Relaxed structures from a DFT study of gaseous BH2(OMe); name: methoxyborane

They can include metastable forms and fragments. An ion may have rearranged or come apart. Learned potentials proposed many of the starting structures.

The cation of BH2(OMe) (1 B, 1 C, 5 H and 1 O atoms, charge +1, doublet), relaxed in ωB97X-D3(BJ):
8
pbc="F F F"
B -1.256 0.247 -0.702
H -2.143 -0.601 -0.81
H -1.555 1.309 -1.249
C 1.083 -0.2 0.595
O -0.158 0.048 -0.093
H 1.198 0.59 1.335
H 1.871 -0.219 -0.154
H 0.96 -1.174 1.078
